Relaxed surfaces of Ca10V6O25 (P-6)

Miller indices refer to the conventional cell with roughly a = 9.8 Å, c = 7.0 Å. A slab's termination, or an adsorbate's site, needn't be the most stable one. Unless it was free, the lattice is the bulk crystal's, which may come from another functional.

A (0001) slab (20 Ca, 50 O and 12 V atoms), relaxed in r2SCAN+U with the first 33 atoms held:
82
Lattice="9.953 0 0 -4.9765 8.6195 0 0 0 28.7752" pbc="T T F"
O 0 0 12.687
Ca 2.187 0.214 12.687
V 5.938 0.282 12.687
O 4.505 1.222 12.687
Ca 8.674 1.787 12.687
V 2.252 3.336 12.687
O 6.642 3.29 12.687
O 3.782 4.107 12.687
O 0.988 4.462 12.687
V 6.739 5.001 12.687
O -1.607 5.533 12.687
Ca 4.069 6.618 12.687
O 0.618 7.244 12.687
O 6.857 0.757 14.045
O 2.203 2.302 14.045
O 5.869 5.56 14.045
Ca 4.976 2.873 14.411
Ca 0 5.746 14.365
O -0.746 2.786 14.789
O 2.937 6.581 14.789
O -2.191 7.873 14.789
O 4.077 1.42 16.114
Ca 1.305 2.444 16.114
O 6.685 2.821 16.114
V -1.648 3.351 16.114
O 4.168 4.379 16.114
O 1.352 4.714 16.114
O -1.57 5.092 16.114
V 2.899 5.517 16.114
Ca -3.512 6.267 16.114
O 0.218 7.433 16.114
V -1.251 8.372 16.114
Ca 2.207 8.528 16.114
O -0.303 3.269 7.828
O 2.297 6.723 7.828
O -1.994 7.248 7.828
Ca 0 5.746 7.912
O 3.516 1.307 8.846
O 7.063 2.392 8.846
O 4.35 4.921 8.846
V -1.431 3.217 9.117
V 2.906 5.772 9.117
V -1.475 8.25 9.117
Ca 7.052 0.077 9.272
Ca 1.517 2.474 9.272
Ca 6.36 6.069 9.272
O 1.516 4.76 9.478
O -1.612 4.926 9.478
O 0.096 7.553 9.478
O -0.577 2.454 10.37
O 3.14 6.892 10.37
O -2.562 7.892 10.37
Ca 4.976 2.873 11.005
Ca 0 5.746 11.11
O 6.791 0.855 11.312
O 2.321 2.311 11.312
O 5.817 5.454 11.312
O -0.728 2.749 17.388
O 2.96 6.614 17.388
O -2.232 7.876 17.388
Ca 4.976 2.873 17.765
O 7.096 0.798 18.192
O 2.119 2.075 18.192
O 5.714 5.747 18.192
Ca 0 5.746 18.35
O 4.618 1.063 19.36
O 6.724 3.468 19.36
O 3.588 4.089 19.36
Ca 2.196 0.047 19.506
Ca 8.814 1.879 19.506
Ca 3.919 6.694 19.506
O 0 0 19.573
V 6.168 0.307 19.552
V 2.159 3.125 19.552
O 0.653 3.928 19.625
V 6.603 5.188 19.552
O -1.901 6.09 19.625
O 1.248 7.221 19.625
O 6.839 1.121 20.878
O 2.527 2.136 20.878
Ca 4.976 2.873 20.898
O 5.563 5.363 20.878

A (10-11) slab (20 Ca, 50 O and 12 V atoms), relaxed in r2SCAN+U with the first 37 atoms held:
82
Lattice="9.953 0 0 4.9765 11.0128 0 0 0 26.8941" pbc="T T F"
V 7.875 3.971 11.282
O 4.505 9.489 11.273
O 3.407 3.639 11.547
Ca 9.953 0.842 11.594
O 7.18 0.167 11.663
O 7.914 5.629 11.657
O 6.328 3.343 11.782
O 4.231 1.009 11.945
Ca 12.14 8.701 11.9
V 5.938 8.754 11.858
O 9.144 3.081 11.99
O 9.953 8.533 12.034
Ca 4.976 5.24 12.509
V 3.328 2.276 12.63
O 6.857 9.97 12.625
O 10.845 5.293 12.875
O 5.595 7.457 12.889
O 1.709 1.861 12.96
Ca 6.281 1.566 13.195
Ca 9.045 6.967 13.279
O 9.053 0.764 13.832
O 4.231 2.658 14.019
O 3.37 6.117 13.955
O 12.738 9.257 14.144
Ca 9.953 2.962 14.261
V 11.716 5.701 14.285
O 5.965 5.279 14.621
O 8.759 5.001 14.842
Ca 7.184 10.594 14.773
O 7.18 2.743 14.903
O 7.914 8.246 14.948
V 13.679 10.472 14.87
O 10.845 6.984 15
Ca 4.976 7.328 15.135
V 7.228 4.397 15.322
O 11.619 4.362 15.351
O 5.195 9.737 15.455
O 0.686 0.952 7.602
O 3.269 1.918 8.526
Ca 8.762 2.182 8.459
O 4.538 7.471 8.503
O 2.984 4.979 8.801
V 1.713 1.422 8.878
Ca 5.172 9.621 8.97
O 8.536 0.105 9.287
O 6.513 1.766 9.288
O 8.043 4.118 9.55
V 3.861 6.236 9.483
Ca 7.167 6.324 9.618
O 10.831 10.031 9.592
O 10.685 2.612 9.712
Ca 4.742 3.119 9.73
O 1.724 0.068 9.953
V 6.925 0.237 9.956
O 5.272 5.398 10.143
O 6.854 8.345 10.413
Ca 11.458 4.597 10.792
O 12.844 6.72 10.801
Ca 8.776 9.955 10.963
O 1.843 1.483 15.916
O 12.658 10.933 16.169
Ca 3.537 3.202 16.399
O 9.474 2.811 16.588
Ca 11.337 8.488 16.568
V 7.849 8.193 16.66
O 4.06 5.488 16.822
Ca 9.952 5.201 16.937
O 7.47 4.568 17.02
Ca 7.329 2 17.135
O 7.62 9.83 17.058
O 6.382 7.437 17.158
O 13.511 8.199 17.17
V 10.821 1.959 17.28
O 9.29 7.548 17.286
O 5.375 2.843 17.581
Ca 5.364 9.538 17.761
O 11.614 6.46 17.939
V 3.346 6.612 17.908
O 1.778 3.121 18.058
O 10.183 0.691 18.228
Ca 5.679 4.866 18.314
O 4.204 6.395 19.324

A (11-21) slab (30 Ca, 75 O and 18 V atoms), relaxed in r2SCAN+U with the first 63 atoms held:
123
Lattice="12.085 0 0 -0.2106 12.0832 0 0 0 29.4729" pbc="T T F"
Ca 7.439 10.926 11.721
Ca 10.821 1.569 11.815
O 5.091 1.156 11.919
O 7.289 8.482 12.012
O 0.368 3.283 12.135
O 6.792 5.168 12.168
Ca 2.808 2.989 12.322
O 8.555 0.772 12.474
O 11.664 11.869 12.55
V 0.376 4.809 12.882
O 4.491 6.532 13.05
V 4.802 0.106 13.229
O 3.065 11.442 13.181
O 4.722 3.725 13.274
V 5.532 5.226 13.328
O 2.354 8.327 13.349
O 5.801 10.936 13.293
O 11.628 8.548 13.535
Ca 4.629 8.809 13.535
Ca 8.753 4.808 13.562
V 8.009 8.503 13.551
O 8.792 10.012 13.568
O 1.87 4.812 13.691
O 9.054 7.187 13.835
O 7.387 2.823 13.898
O 11.127 5.075 13.909
V 8.568 1.583 13.976
O 10.095 2.34 14.069
Ca 10.916 10.802 14.319
V 1.031 8.587 14.372
O 4.779 0.889 14.738
O 6.734 8.546 14.74
O 6.262 5.292 14.87
O 1.084 10.116 15.13
O 8.285 0.537 15.277
Ca 5.478 3.026 15.542
Ca 10.686 6.775 15.564
O 0.951 7.405 15.611
Ca 6.614 10.829 15.591
Ca 2.729 11.587 15.619
Ca 11.538 2.799 15.748
O 4.328 9.977 15.657
Ca 2.624 5.525 15.842
O 8.979 5.112 15.946
O 11.387 0.355 16.039
O 4.255 7.239 16.162
O 10.68 9.125 16.195
Ca 6.696 6.945 16.349
O 0.358 4.729 16.501
O 3.677 3.742 16.577
V 4.264 8.765 16.909
O 8.379 10.488 17.077
O 7.164 3.316 17.208
O 9.9 2.809 17.32
V 8.69 4.062 17.257
O 8.61 7.681 17.301
O 6.453 0.2 17.377
V 9.42 9.183 17.355
V 0.022 0.376 17.578
O 3.642 0.421 17.562
Ca 8.727 0.682 17.562
O 0.805 1.885 17.596
Ca 0.556 8.764 17.589
O 1.346 8.712 7.715
O 3.392 4.639 8.046
Ca 3.426 7.038 7.957
Ca 2.264 10.674 8.041
O 2.896 0.872 8.103
O 4.269 9.143 8.338
O 0.58 2.46 8.909
V 1.596 1.176 9.213
V 0.717 8.048 9.183
O 1.739 6.628 9.308
O 11.184 7.687 9.29
O 0.607 11.743 9.295
O 10.597 4.521 9.353
O 7.769 4.799 9.447
V 4.15 4.55 9.527
O 4.861 6.128 9.632
Ca 4.53 0.918 9.738
Ca 0.709 4.575 9.656
O 5.144 3.16 9.83
V 4.592 9.821 9.894
O 5.971 10.862 9.966
O 3.299 10.923 10.063
V 9.225 4.676 10.286
Ca 6.948 6.666 10.534
O 1.096 8.912 10.606
O 2.414 1.366 10.74
O 2.894 4.551 10.738
O 4.486 8.658 11.118
O 9.22 6.146 11.223
O 9.072 3.365 11.45
Ca 2.695 6.915 11.528
Ca 1.349 11.097 11.545
Ca 6.75 2.929 11.58
O 0.443 6.012 11.647
Ca 10.893 7.579 11.612
O 5.801 8.766 17.717
O 0.844 11.162 17.704
O 2.888 8.981 17.808
O 11.373 6.772 18.041
V 0.395 5.403 18.097
Ca 2.934 2.607 18.156
O 1.957 5.949 18.221
V 5.099 0.446 18.447
O 8.575 4.936 18.744
O 10.454 9.267 18.733
O 10.829 0.304 18.784
O 5.016 2.07 19.112
O -0.018 4.304 19.34
O 8.525 2.057 19.392
Ca 9.433 7.064 19.392
Ca 10.799 2.485 19.561
Ca 6.743 3.342 19.606
Ca 6.586 9.848 19.59
O 4.878 11.342 19.607
O 8.379 8.768 20.302
Ca 9.702 10.549 20.416
O 7.786 11.659 20.393
V 8.357 1.204 20.902
O 9.944 1.252 21.484
O 7.187 2.182 21.597

A (11-22) slab (40 Ca, 100 O and 24 V atoms), relaxed in r2SCAN+U with the first 78 atoms held:
164
Lattice="12.085 0 0 0 17.2391 0 0 0 28.9362" pbc="T T F"
V 3.444 11.722 11.845
O 11.91 11.679 11.826
O 3.026 3.527 12.133
V 3.091 5.269 12.089
O 9.099 11.706 12.113
V 2.763 0.248 12.315
O 8.759 4.512 12.347
Ca 8.829 15.452 12.298
O 6.271 3.059 12.412
O 11.095 16.482 12.386
Ca 8.524 2.001 12.509
O 2.474 15.819 12.513
O 10.83 6.317 12.569
O 2.399 12.86 12.565
O 8.164 7.398 12.756
O 4.289 0.747 12.872
O 7.776 0 13.024
O 5.457 7.863 12.972
O 4.164 10.658 12.958
O 1.554 1.186 13.148
O 5.191 14.937 13.155
O 7.267 9.995 13.375
O 10.773 9.366 13.513
O 10.648 2.039 13.599
V 6.984 8.337 13.569
O 6.962 12.777 13.584
O 3.099 5.834 13.692
O 0.62 3.906 13.79
Ca 0.659 6.175 13.764
Ca 0.527 10.972 13.854
V 6.324 3.618 14.024
O 6.404 5.329 13.969
O 0.326 14.418 13.993
Ca 12 0.092 14.276
V 5.921 13.903 14.301
O 9.583 14.453 14.332
Ca 5.975 17.025 14.264
Ca 8.753 5.746 14.443
Ca 8.727 11.493 14.405
Ca 2.7 14.366 14.427
Ca 2.726 2.873 14.465
O 7.811 3.059 14.648
V 11.431 3.103 14.668
O 5 3.087 14.935
V 11.077 13.888 14.912
O 11.013 12.147 14.956
Ca 4.731 6.833 15.121
V 10.75 8.867 15.137
O 6.997 7.863 15.209
O 2.172 11.679 15.234
O 4.661 13.132 15.169
O 10.461 7.2 15.336
Ca 4.425 10.621 15.332
O 10.386 4.24 15.388
O 6.731 14.937 15.392
O 4.066 16.017 15.579
O 0.191 9.366 15.695
O 0.066 2.039 15.781
O 3.677 8.62 15.847
O 1.358 16.482 15.795
O 1.093 6.317 15.978
O 9.54 9.806 15.97
O 3.168 1.375 16.197
O 6.674 0.747 16.335
O 2.863 4.158 16.407
O 6.549 10.658 16.421
V 2.885 16.957 16.392
O 11.086 14.453 16.515
O 8.607 12.525 16.613
Ca 8.645 14.795 16.587
Ca 8.514 2.352 16.677
O 8.313 5.799 16.816
V 2.225 12.238 16.846
O 2.305 13.949 16.791
V 1.823 5.284 17.124
Ca 1.876 8.405 17.087
Ca 7.902 8.711 17.098
O 5.484 5.834 17.155
O 1.205 15.023 7.645
O 7.3 9.219 7.969
O 3.088 12.803 7.953
O 8.705 14.47 8.418
V 2.059 13.947 8.645
Ca 5.049 11.988 8.741
O 5.813 14.212 8.729
Ca 9.266 10.252 8.783
Ca 10.894 14.203 8.777
Ca 1.524 16.889 9.148
O 7.369 12.112 9.308
V 7.394 13.85 9.285
V 6.728 8.971 9.518
O 10.399 12.056 9.515
O 0.816 13.143 9.547
O 10.985 9.369 9.78
Ca 0.518 10.782 9.83
O 2.789 15.03 9.797
O 11.645 16.027 9.762
O 6.129 7.451 9.968
O 5.397 10.029 9.961
O 9.178 6.292 10.378
O 0.231 1.182 10.539
O 8.03 9.46 10.53
O 2.973 0.711 10.649
O 9.53 0.611 10.655
O 11.011 4.108 10.738
O 2.609 10.6 10.828
V 11.073 0.038 10.851
O 7.299 14.396 10.916
Ca 4.899 14.793 10.887
O 4.709 12.554 10.967
Ca 4.605 2.277 11.244
O 4.39 5.864 11.186
Ca 4.254 8.507 11.22
V 10.408 12.294 11.231
O 10.507 13.988 11.311
V 10.012 5.274 11.435
Ca 9.944 8.335 11.441
O 1.576 5.739 11.537
Ca 6.866 5.934 11.528
Ca 0.689 3.139 11.589
Ca 6.851 11.457 11.596
Ca 0.736 14.328 11.67
Ca 10.774 5.882 17.164
Ca 4.826 14.321 17.248
Ca 4.595 2.788 17.28
Ca 10.668 11.321 17.408
O 3.622 11.586 17.491
V 7.326 11.703 17.524
V 6.982 5.31 17.742
O 0.786 11.818 17.664
O 6.945 3.577 17.79
Ca 0.801 15.39 17.796
V 6.61 0.198 17.958
O 0.538 4.524 17.955
O 6.73 15.754 18.006
O 3.142 16.296 17.963
Ca 0.366 2.094 18.179
O 10.158 2.69 18.224
O 2.66 6.371 18.175
O 6.329 12.876 18.195
O 0.086 7.412 18.474
O 8.165 10.629 18.531
O 7.973 0.958 18.64
O 9.423 7.773 18.608
O 5.291 1.002 18.792
O 0.808 0.071 18.879
O 2.586 2.592 18.905
O 11.142 9.922 19.2
O 10.318 5.216 19.31
Ca 4.494 6.002 19.339
O 6.927 6.003 19.338
V 10.93 8.285 19.323
O 4.889 3.825 19.649
Ca 2.797 0.434 19.694
V 10.166 3.533 19.713
Ca 6.817 2.542 19.877
Ca 0.457 5.568 20.043
V 3.31 3.352 20.264
O 11.653 3.258 20.44
Ca 8.89 6.421 20.396
O 8.726 3.505 20.654
O 2.614 4.883 20.667
O 10.862 7.527 20.873
O 3.429 2.121 21.37
